Relaxed structures from a DFT study of NH3 adsorbed on Rh(111) precovered with 4.0 Cl per nm²

They can include metastable forms and reference structures, such as a clean host or a free molecule. Learned potentials proposed many of the starting structures, and made any amorphous part.

A slab (Cl4H3NRh64), relaxed in rev-vdW-DF2 with the first 32 atoms held:
72
Lattice="10.7803 0 0 -5.3901 9.336 0 0 0 22.5" pbc="T T F"
Rh 0 1.556 6
Rh 2.695 1.556 6
Rh 5.39 1.556 6
Rh 8.085 1.556 6
Rh -1.347 3.89 6
Rh 1.347 3.89 6
Rh 4.043 3.89 6
Rh 6.738 3.89 6
Rh -2.695 6.224 6
Rh 0 6.224 6
Rh 2.695 6.224 6
Rh 5.39 6.224 6
Rh -4.043 8.558 6
Rh -1.348 8.558 6
Rh 1.348 8.558 6
Rh 4.043 8.558 6
Rh 1.347 0.778 8.2
Rh 4.043 0.778 8.2
Rh 6.738 0.778 8.2
Rh 9.433 0.778 8.2
Rh 0 3.112 8.2
Rh 2.695 3.112 8.2
Rh 5.39 3.112 8.2
Rh 8.085 3.112 8.2
Rh -1.347 5.446 8.2
Rh 1.347 5.446 8.2
Rh 4.043 5.446 8.2
Rh 6.738 5.446 8.2
Rh -2.695 7.78 8.2
Rh 0 7.78 8.2
Rh 2.695 7.78 8.2
Rh 5.39 7.78 8.2
Rh 1.343 2.338 10.35
Rh 4.037 7.004 10.35
Rh 2.695 0.002 10.354
Rh 8.082 0.003 10.354
Rh 4.04 2.335 10.357
Rh 6.731 2.338 10.353
Rh 9.429 2.336 10.354
Rh -2.691 4.67 10.431
Rh -0.003 4.678 10.379
Rh 2.692 4.67 10.432
Rh 5.388 4.67 10.357
Rh -1.347 7.002 10.373
Rh 1.337 6.999 10.379
Rh 6.735 7.001 10.354
Rh -5.388 9.335 10.418
Rh 0.001 9.331 10.431
Rh -0.003 1.528 12.543
Rh 2.693 1.559 12.504
Rh 8.081 1.558 12.507
Rh 5.386 6.225 12.504
Rh -4.074 8.576 12.544
Rh 4.065 8.575 12.543
Rh 5.389 1.534 12.56
Rh -1.379 3.893 12.553
Rh 1.372 3.889 12.555
Rh 4.017 3.905 12.563
Rh 6.756 3.902 12.56
Rh -2.715 6.203 12.556
Rh -0.003 6.226 12.609
Rh 2.708 6.203 12.555
Rh -1.339 8.586 12.556
Rh 1.329 8.583 12.553
Cl -0.012 3.049 14.439
Cl 5.38 3.118 14.419
Cl -2.765 7.819 14.439
Cl 2.743 7.823 14.439
N -0.012 6.231 14.748
H -0.832 5.728 15.099
H 0.834 5.773 15.101
H -0.038 7.194 15.098

A slab (Cl4H3NRh64), relaxed in rev-vdW-DF2 with the first 32 atoms held:
72
Lattice="10.7803 0 0 -5.3901 9.336 0 0 0 22.5" pbc="T T F"
Rh 0 1.556 6
Rh 2.695 1.556 6
Rh 5.39 1.556 6
Rh 8.085 1.556 6
Rh -1.347 3.89 6
Rh 1.347 3.89 6
Rh 4.043 3.89 6
Rh 6.738 3.89 6
Rh -2.695 6.224 6
Rh 0 6.224 6
Rh 2.695 6.224 6
Rh 5.39 6.224 6
Rh -4.043 8.558 6
Rh -1.348 8.558 6
Rh 1.348 8.558 6
Rh 4.043 8.558 6
Rh 1.347 0.778 8.2
Rh 4.043 0.778 8.2
Rh 6.738 0.778 8.2
Rh 9.433 0.778 8.2
Rh 0 3.112 8.2
Rh 2.695 3.112 8.2
Rh 5.39 3.112 8.2
Rh 8.085 3.112 8.2
Rh -1.347 5.446 8.2
Rh 1.347 5.446 8.2
Rh 4.043 5.446 8.2
Rh 6.738 5.446 8.2
Rh -2.695 7.78 8.2
Rh 0 7.78 8.2
Rh 2.695 7.78 8.2
Rh 5.39 7.78 8.2
Rh 5.387 4.671 10.347
Rh 0.001 0.001 10.417
Rh 2.691 0.003 10.351
Rh 8.083 0.003 10.353
Rh -1.35 2.336 10.353
Rh 1.342 2.339 10.351
Rh 4.036 2.345 10.366
Rh 6.736 2.347 10.361
Rh -2.683 4.672 10.417
Rh -0.004 4.677 10.381
Rh 2.682 4.672 10.421
Rh -1.351 6.999 10.37
Rh 1.342 6.995 10.374
Rh 4.044 7 10.362
Rh 6.728 7 10.366
Rh 0 9.316 10.4
Rh -0.004 1.527 12.544
Rh 5.388 1.547 12.51
Rh 2.715 1.57 12.507
Rh 8.056 1.571 12.51
Rh -2.696 6.208 12.539
Rh 2.686 6.21 12.541
Rh 5.386 6.215 12.543
Rh -4.072 8.583 12.544
Rh 4.059 8.585 12.542
Rh -1.38 3.888 12.553
Rh 1.373 3.884 12.556
Rh 4.039 3.873 12.568
Rh 6.734 3.872 12.576
Rh -0.004 6.226 12.608
Rh -1.337 8.595 12.55
Rh 1.321 8.593 12.55
Cl -0.009 3.045 14.438
Cl -2.761 7.833 14.435
Cl 2.736 7.832 14.431
Cl 5.399 4.671 14.462
N -0.012 6.233 14.748
H 0.808 5.731 15.105
H -0.858 5.775 15.101
H 0.012 7.195 15.099

A slab (Cl4H3NRh64), relaxed in rev-vdW-DF2 with the first 32 atoms held:
72
Lattice="10.7803 0 0 -5.3901 9.336 0 0 0 22.5" pbc="T T F"
Rh 0 1.556 6
Rh 2.695 1.556 6
Rh 5.39 1.556 6
Rh 8.085 1.556 6
Rh -1.347 3.89 6
Rh 1.347 3.89 6
Rh 4.043 3.89 6
Rh 6.738 3.89 6
Rh -2.695 6.224 6
Rh 0 6.224 6
Rh 2.695 6.224 6
Rh 5.39 6.224 6
Rh -4.043 8.558 6
Rh -1.348 8.558 6
Rh 1.348 8.558 6
Rh 4.043 8.558 6
Rh 1.347 0.778 8.2
Rh 4.043 0.778 8.2
Rh 6.738 0.778 8.2
Rh 9.433 0.778 8.2
Rh 0 3.112 8.2
Rh 2.695 3.112 8.2
Rh 5.39 3.112 8.2
Rh 8.085 3.112 8.2
Rh -1.347 5.446 8.2
Rh 1.347 5.446 8.2
Rh 4.043 5.446 8.2
Rh 6.738 5.446 8.2
Rh -2.695 7.78 8.2
Rh 0 7.78 8.2
Rh 2.695 7.78 8.2
Rh 5.39 7.78 8.2
Rh -0.004 4.671 10.346
Rh 2.691 0.002 10.354
Rh 8.079 0.015 10.377
Rh 10.758 0.001 10.376
Rh -1.343 2.334 10.405
Rh 1.343 2.342 10.365
Rh 4.029 2.324 10.378
Rh 6.745 2.349 10.396
Rh -2.69 4.66 10.364
Rh 2.683 4.678 10.389
Rh 5.388 4.667 10.351
Rh -4.042 7.017 10.376
Rh -1.358 6.992 10.392
Rh 1.339 7.003 10.366
Rh 4.05 6.997 10.371
Rh 0.018 9.327 10.376
Rh -0.021 1.556 12.531
Rh 5.371 1.562 12.519
Rh -1.339 3.894 12.541
Rh 4.028 3.87 12.516
Rh 6.712 3.87 12.544
Rh 2.708 6.191 12.531
Rh 5.372 6.226 12.535
Rh -2.684 6.258 12.543
Rh -4.035 8.552 12.538
Rh -1.332 8.564 12.52
Rh 4.043 8.563 12.537
Rh 2.737 1.57 12.553
Rh 8.066 1.586 12.622
Rh 1.36 3.906 12.561
Rh -0.022 6.236 12.554
Rh 1.303 8.585 12.552
Cl 1.334 0.785 14.42
Cl 6.719 5.446 14.424
Cl 2.685 7.741 14.439
Cl -0.005 4.633 14.473
N 8.107 1.709 14.758
H 9.007 2.09 15.072
H 7.36 2.328 15.088
H 7.979 0.776 15.168
